Relaxed structures: P63/mmc Co(10-10) on P4/nmm PbClF(001)

5 cells of Co(10-10) on 3 of PbClF(001), with [0001] along [100]; the film is strained by +2.1% and −0.6% in the plane and −0.9% along its normal. The learned potential PET-MAD placed the film on the substrate, for up to three pairs of terminations. DFT then relaxed up to 6 Å on each side of the interface, with the rest of the substrate held and the rest of the film rigid, and the same atoms of each slab alone.

The interface (Cl18Co60F18Pb18), relaxed in r2SCAN+rVV10:
114
Lattice="4.0876 0 0 0 12.2628 0 0 0 46.08" pbc="T T F"
Cl 2.05 0.005 6.521
Cl 2.05 4.093 6.521
Cl 2.05 8.18 6.521
Pb 4.081 2.035 7.607
Pb 4.081 6.123 7.607
Pb 4.081 10.211 7.607
F 0.001 0.006 9.103
F 2.046 2.047 9.1
F 0.001 4.093 9.103
F 2.046 6.135 9.1
F 0.001 8.181 9.103
F 2.046 10.223 9.1
Pb 2.044 0.002 10.585
Pb 2.044 4.089 10.585
Pb 2.044 8.177 10.585
Cl 0 2.044 11.652
Cl 0 6.131 11.652
Cl 0 10.219 11.652
Cl 2.044 0 13.793
Cl 2.044 4.088 13.793
Cl 2.044 8.175 13.793
Pb 0 2.044 14.838
Pb 0 6.131 14.838
Pb 0 10.219 14.838
F 0 0 16.32
F 2.044 2.044 16.32
F 0 4.088 16.32
F 2.044 6.131 16.32
F 0 8.175 16.32
F 2.044 10.219 16.32
Pb 2.044 0 17.801
Pb 2.044 4.088 17.801
Pb 2.044 8.175 17.801
Cl 0 2.044 18.846
Cl 0 6.131 18.846
Cl 0 10.219 18.846
Cl 2.044 0 20.987
Cl 2.044 4.088 20.987
Cl 2.044 8.175 20.987
Pb 4.083 6.133 21.768
Pb 4.086 1.883 22.205
Pb 4.086 10.384 22.204
F 2.035 6.142 23.418
F 0 4.128 23.515
F 0 8.131 23.538
F 4.086 0.003 23.584
F 2.044 2.169 23.596
F 2.043 10.093 23.593
Pb 2.042 4.172 24.766
Pb 2.042 8.101 24.782
Cl 4.085 6.137 26.068
Pb 2.035 0.001 26.244
Cl 4.082 2.478 26.31
Cl 4.083 9.789 26.31
Co 4.077 1.19 28.304
Co 4.077 11.082 28.304
Co 4.077 3.682 28.357
Co 4.077 6.137 28.351
Co 4.077 8.592 28.37
Co 2.033 0.005 29.031
Co 2.033 4.899 29.049
Co 2.033 2.452 29.064
Co 2.033 7.373 29.051
Co 2.033 9.823 29.066
Co 4.076 2.47 30.396
Co 4.077 4.911 30.438
Co 4.077 7.364 30.441
Co 4.077 9.807 30.402
Co 4.076 0.007 30.471
Co 2.033 6.137 31.143
Co 2.032 1.239 31.151
Co 2.032 3.687 31.163
Co 2.033 8.587 31.163
Co 2.032 11.036 31.151
Co 4.076 1.235 32.556
Co 4.076 3.681 32.558
Co 4.076 6.137 32.557
Co 4.076 8.594 32.56
Co 4.076 11.041 32.557
Co 2.032 0.007 33.283
Co 2.032 2.46 33.29
Co 2.032 4.913 33.284
Co 2.032 7.362 33.284
Co 2.032 9.815 33.29
Co 4.076 0.006 34.693
Co 4.076 2.459 34.693
Co 4.076 4.912 34.693
Co 4.076 7.364 34.693
Co 4.076 9.817 34.693
Co 2.032 1.233 35.399
Co 2.032 3.685 35.399
Co 2.032 6.138 35.399
Co 2.032 8.591 35.399
Co 2.032 11.043 35.399
Co 4.076 1.233 36.811
Co 4.076 3.685 36.811
Co 4.076 6.138 36.811
Co 4.076 8.591 36.811
Co 4.076 11.043 36.811
Co 2.032 0.006 37.516
Co 2.032 2.459 37.516
Co 2.032 4.912 37.516
Co 2.032 7.364 37.516
Co 2.032 9.817 37.516
Co 4.076 0.006 38.928
Co 4.076 2.459 38.928
Co 4.076 4.912 38.928
Co 4.076 7.364 38.928
Co 4.076 9.817 38.928
Co 2.032 1.233 39.634
Co 2.032 3.685 39.634
Co 2.032 6.138 39.634
Co 2.032 8.591 39.634
Co 2.032 11.043 39.634

The strained slab of P63/mmc Co(10-10) alone (Co60), relaxed in r2SCAN+rVV10:
60
Lattice="4.0876 0 0 0 12.2628 0 0 0 25.6" pbc="T T F"
Co 4.073 1.234 7.223
Co 4.073 3.687 7.223
Co 4.073 6.139 7.223
Co 4.073 8.592 7.223
Co 4.073 11.044 7.223
Co 2.029 0.008 7.827
Co 2.029 2.46 7.827
Co 2.029 4.913 7.827
Co 2.029 7.365 7.827
Co 2.029 9.818 7.827
Co 4.073 0.008 9.252
Co 4.073 2.46 9.252
Co 4.073 4.913 9.252
Co 4.073 7.365 9.252
Co 4.073 9.818 9.252
Co 2.029 1.234 9.961
Co 2.029 3.687 9.961
Co 2.029 6.139 9.961
Co 2.029 8.592 9.961
Co 2.029 11.044 9.961
Co 4.073 1.234 11.386
Co 4.073 3.687 11.386
Co 4.073 6.139 11.386
Co 4.073 8.592 11.386
Co 4.073 11.044 11.386
Co 2.029 0.008 12.095
Co 2.029 2.46 12.095
Co 2.029 4.913 12.095
Co 2.029 7.365 12.095
Co 2.029 9.818 12.095
Co 4.073 0.008 13.506
Co 4.073 2.46 13.506
Co 4.073 4.913 13.506
Co 4.073 7.365 13.506
Co 4.073 9.818 13.506
Co 2.029 1.234 14.212
Co 2.029 3.687 14.212
Co 2.029 6.139 14.212
Co 2.029 8.592 14.212
Co 2.029 11.044 14.212
Co 4.073 1.234 15.623
Co 4.073 3.687 15.623
Co 4.073 6.139 15.623
Co 4.073 8.592 15.623
Co 4.073 11.044 15.623
Co 2.029 0.008 16.329
Co 2.029 2.46 16.329
Co 2.029 4.913 16.329
Co 2.029 7.365 16.329
Co 2.029 9.818 16.329
Co 4.073 0.008 17.741
Co 4.073 2.46 17.741
Co 4.073 4.913 17.741
Co 4.073 7.365 17.741
Co 4.073 9.818 17.741
Co 2.029 1.234 18.447
Co 2.029 3.687 18.447
Co 2.029 6.139 18.447
Co 2.029 8.592 18.447
Co 2.029 11.044 18.447
